Relaxed surfaces of TaNiB2 (Pnma)

Miller indices refer to the conventional cell with roughly a = 6.0 Å, b = 3.1 Å, c = 8.2 Å. A slab's termination, or an adsorbate's site, needn't be the most stable one. Unless it was free, the lattice is the bulk crystal's, which may come from another functional.

A (001) slab (16 B, 8 Ni and 8 Ta atoms), relaxed in r2SCAN:
32
Lattice="3.1078 0 0 0 5.9931 0 0 0 29.8327" pbc="T T F"
B 2.331 2.091 7.493
Ni 2.331 0.066 7.856
B 0.777 1.447 7.928
Ta 0.777 3.762 7.867
B 2.331 4.562 9.445
Ni 0.777 5.985 9.721
Ta 2.331 2.163 9.918
B 0.777 4.005 10.2
B 0.777 1.015 11.502
Ta 2.331 5.184 11.798
Ni 0.777 2.986 11.948
B 2.331 1.535 12.267
B 0.777 4.431 13.502
Ni 2.331 2.979 13.823
Ta 0.777 0.783 13.962
B 2.331 4.952 14.251
B 2.331 1.955 15.582
Ta 0.777 3.779 15.87
Ni 2.331 5.976 16.009
B 0.777 1.434 16.331
B 2.331 4.531 17.566
Ni 0.777 5.982 17.885
Ta 2.331 2.188 18.035
B 0.777 4.012 18.331
B 0.777 1.009 19.633
Ta 2.331 5.159 19.915
Ni 0.777 2.989 20.112
B 2.331 1.566 20.387
B 0.777 4.443 21.905
Ta 0.777 0.766 21.966
Ni 2.331 3.063 21.977
B 2.331 5.087 22.34

A (210) slab (40 B, 20 Ni and 20 Ta atoms), relaxed in r2SCAN:
80
Lattice="8.1317 0 0 0 8.6343 0 0 0 24.6034" pbc="T T F"
B 7.496 0.213 7.591
Ni 5.014 2.557 7.551
B 4.701 4.53 7.591
Ni 7.184 6.874 7.551
B 1.249 4.266 7.842
B 2.817 8.583 7.842
B 6.806 1.749 7.979
B 5.392 6.066 7.979
Ta 1.054 1.913 8.143
Ta 7.054 4.12 8.066
Ta 3.012 6.23 8.143
Ta 5.144 8.437 8.066
B 3.447 1.452 8.398
Ni 3.074 3.61 8.413
B 0.619 5.769 8.398
Ni 0.992 7.927 8.413
Ni 7.232 0.437 9.644
B 7.506 2.503 9.645
Ni 4.966 4.754 9.644
B 4.691 6.82 9.645
B 2.713 2.256 9.908
B 1.353 6.573 9.908
Ta 5.139 2.076 10.075
Ta 7.058 6.393 10.075
Ta 1.085 4.148 10.212
Ta 2.98 8.465 10.212
B 6.758 4.017 10.338
B 5.44 8.334 10.338
B 3.434 3.725 10.63
B 0.632 8.042 10.63
Ni 0.971 1.526 10.69
Ni 3.094 5.843 10.69
Ni 7.202 2.631 11.737
Ni 4.996 6.948 11.737
B 4.685 0.452 11.8
B 7.512 4.769 11.8
B 1.369 0.156 12.112
B 2.696 4.473 12.112
Ta 2.995 2.103 12.335
Ta 5.136 4.294 12.268
Ta 1.071 6.42 12.335
Ta 7.061 8.612 12.268
B 5.435 1.924 12.491
B 6.762 6.241 12.491
B 0.619 1.628 12.803
B 3.447 5.945 12.803
Ni 0.93 3.766 12.866
Ni 3.136 8.084 12.866
Ni 5.037 0.554 13.913
Ni 7.16 4.871 13.913
B 4.698 2.672 13.973
B 7.5 6.989 13.973
B 1.374 2.38 14.265
B 2.692 6.697 14.265
Ta 7.046 2.25 14.391
Ta 5.151 6.567 14.391
Ta 1.073 0.004 14.528
Ta 2.993 4.321 14.528
B 5.419 4.141 14.695
B 6.778 8.458 14.695
Ni 3.166 1.643 14.959
B 0.625 3.894 14.959
Ni 0.9 5.96 14.959
B 3.44 8.212 14.959
B 7.513 0.628 16.205
Ni 5.058 2.787 16.191
B 4.685 4.945 16.205
Ni 7.14 7.105 16.191
Ta 5.12 0.167 16.46
Ta 1.078 2.277 16.537
Ta 7.078 4.484 16.46
Ta 2.988 6.594 16.537
B 2.74 0.331 16.625
B 1.326 4.648 16.625
B 6.882 2.131 16.761
B 5.315 6.448 16.761
B 3.43 1.867 17.013
B 0.635 6.184 17.013
Ni 3.118 3.84 17.052
Ni 0.948 8.157 17.052

A (101) slab (24 B, 12 Ni and 12 Ta atoms), relaxed in r2SCAN:
48
Lattice="3.1078 0 0 0 10.1016 0 0 0 28.2593" pbc="T T F"
Ni 2.331 3.996 7.514
Ni 0.777 9.119 7.496
B 0.777 1.115 7.778
B 2.331 1.923 7.761
Ta 2.331 6.957 8.122
B 0.777 5.178 8.349
Ta 2.331 0.161 9.286
Ta 0.777 2.862 9.308
B 2.331 4.873 9.271
B 0.777 8.243 9.308
B 2.331 7.971 10.194
Ta 0.777 6.129 10.593
B 0.777 1.005 10.939
B 2.331 1.925 10.918
Ni 0.777 9.079 11.149
Ni 2.331 4.037 11.153
Ni 0.777 2.521 12.279
Ni 2.331 7.569 12.268
B 0.777 4.625 12.52
B 2.331 5.542 12.495
Ta 2.331 0.399 12.842
B 0.777 8.691 13.246
B 0.777 1.706 14.148
Ta 2.331 3.706 14.13
Ta 0.777 6.396 14.129
B 2.331 8.396 14.112
B 2.331 1.411 15.013
Ta 0.777 9.703 15.417
B 2.331 5.477 15.739
B 0.777 4.559 15.764
Ni 0.777 2.533 15.991
Ni 2.331 7.581 15.981
Ni 2.331 1.023 17.11
Ni 0.777 6.064 17.106
B 0.777 8.176 17.341
B 2.331 9.097 17.32
Ta 2.331 3.972 17.667
B 0.777 2.131 18.065
B 2.331 1.858 18.951
B 0.777 5.229 18.989
Ta 2.331 7.239 18.951
Ta 0.777 9.941 18.973
B 2.331 4.923 19.91
Ta 0.777 3.145 20.138
B 0.777 8.179 20.498
B 2.331 8.987 20.481
Ni 0.777 6.105 20.746
Ni 2.331 0.983 20.763

A (100) slab (32 B, 16 Ni and 16 Ta atoms), relaxed in r2SCAN:
64
Lattice="3.1078 0 0 0 16.2634 0 0 0 26.8914" pbc="T T F"
Ni 0.777 3.172 7.511
Ni 2.331 5.089 7.491
B 0.777 1.345 8.476
Ta 0.777 7.132 8.464
B 2.331 8.918 8.525
B 2.331 0.655 8.618
B 0.777 9.544 8.563
Ta 0.777 15.165 8.56
B 0.777 4.752 8.789
B 0.777 12.772 8.912
B 2.331 13.424 8.939
B 2.331 5.484 9.414
Ta 2.331 2.938 9.579
Ta 2.331 11.113 9.605
Ni 0.777 0.912 10.482
Ni 2.331 7.216 10.52
Ni 0.777 9.06 10.51
Ni 2.331 15.319 10.514
Ta 0.777 5.123 11.17
Ta 0.777 13.268 11.249
B 0.777 2.706 11.428
B 0.777 10.839 11.471
B 0.777 7.503 11.913
B 0.777 15.64 11.916
B 2.331 3.456 11.966
B 2.331 11.609 11.968
B 2.331 6.757 12.457
B 2.331 14.884 12.455
Ta 2.331 1.083 12.64
Ta 2.331 9.216 12.636
Ni 0.777 3.132 13.415
Ni 2.331 4.997 13.437
Ni 0.777 11.267 13.455
Ni 2.331 13.132 13.476
Ta 0.777 7.047 14.256
Ta 0.777 15.181 14.251
B 0.777 1.379 14.437
B 0.777 9.507 14.434
B 0.777 4.654 14.924
B 0.777 12.807 14.926
B 2.331 0.624 14.975
B 2.331 8.761 14.978
B 2.331 5.424 15.42
B 2.331 13.557 15.463
Ta 2.331 2.996 15.642
Ta 2.331 11.14 15.722
Ni 0.777 0.944 16.378
Ni 2.331 7.203 16.381
Ni 0.777 9.047 16.372
Ni 2.331 15.352 16.409
Ta 0.777 5.151 17.286
Ta 0.777 13.326 17.313
B 0.777 10.78 17.477
B 0.777 2.84 17.953
B 2.331 3.491 17.98
B 2.331 11.512 18.102
Ta 2.331 1.098 18.331
B 2.331 6.72 18.328
B 0.777 15.608 18.273
B 0.777 7.346 18.367
Ta 2.331 9.131 18.428
B 2.331 14.918 18.416
Ni 0.777 11.174 19.401
Ni 2.331 13.092 19.381

A (201) slab (32 B, 16 Ni and 16 Ta atoms), relaxed in r2SCAN:
64
Lattice="3.1078 0 0 0 17.3325 0 0 0 26.6723" pbc="T T F"
B 0.777 2.878 7.668
B 2.331 3.592 7.788
Ni 2.331 5.668 8.137
B 0.777 16.964 8.269
B 2.331 16.38 8.442
Ta 2.331 1.486 8.743
Ni 2.331 12.379 8.788
Ta 0.777 14.66 8.985
B 0.777 6.574 9.264
Ni 0.777 10.502 9.359
Ta 2.331 8.357 9.505
Ta 0.777 4.106 9.579
B 2.331 6.032 10.066
B 0.777 12.537 10.124
Ni 0.777 17.203 10.255
B 2.331 13.447 10.433
B 0.777 1.87 10.578
B 2.331 2.757 10.822
Ni 2.331 15.467 10.872
B 0.777 9.249 10.998
Ta 2.331 11.181 11.464
Ni 2.331 4.723 11.675
Ta 0.777 6.88 11.675
B 2.331 8.739 11.78
B 0.777 16.226 12.097
Ta 2.331 0.75 12.218
Ta 0.777 13.751 12.22
Ni 0.777 2.95 12.3
B 2.331 15.707 12.857
Ni 0.777 9.54 12.993
B 0.777 4.9 13.141
B 0.777 11.548 13.285
B 2.331 5.785 13.388
B 2.331 12.433 13.532
Ni 2.331 7.792 13.679
B 0.777 1.626 13.815
Ni 2.331 14.382 14.372
Ta 2.331 3.582 14.452
Ta 0.777 16.582 14.454
B 2.331 1.107 14.576
B 0.777 8.594 14.892
Ta 2.331 10.453 14.997
Ni 0.777 12.61 14.998
Ta 0.777 6.152 15.208
B 2.331 8.083 15.674
Ni 0.777 1.865 15.8
B 0.777 14.575 15.85
B 2.331 15.462 16.095
B 0.777 3.885 16.239
Ni 2.331 0.129 16.417
B 2.331 4.795 16.548
B 0.777 11.3 16.606
Ta 2.331 13.226 17.093
Ta 0.777 8.976 17.167
Ni 2.331 6.83 17.313
B 2.331 10.758 17.408
Ta 2.331 2.672 17.688
Ni 0.777 4.953 17.884
Ta 0.777 15.847 17.93
B 0.777 0.953 18.23
B 2.331 0.368 18.403
Ni 0.777 11.665 18.536
B 0.777 13.74 18.884
B 2.331 14.454 19.005
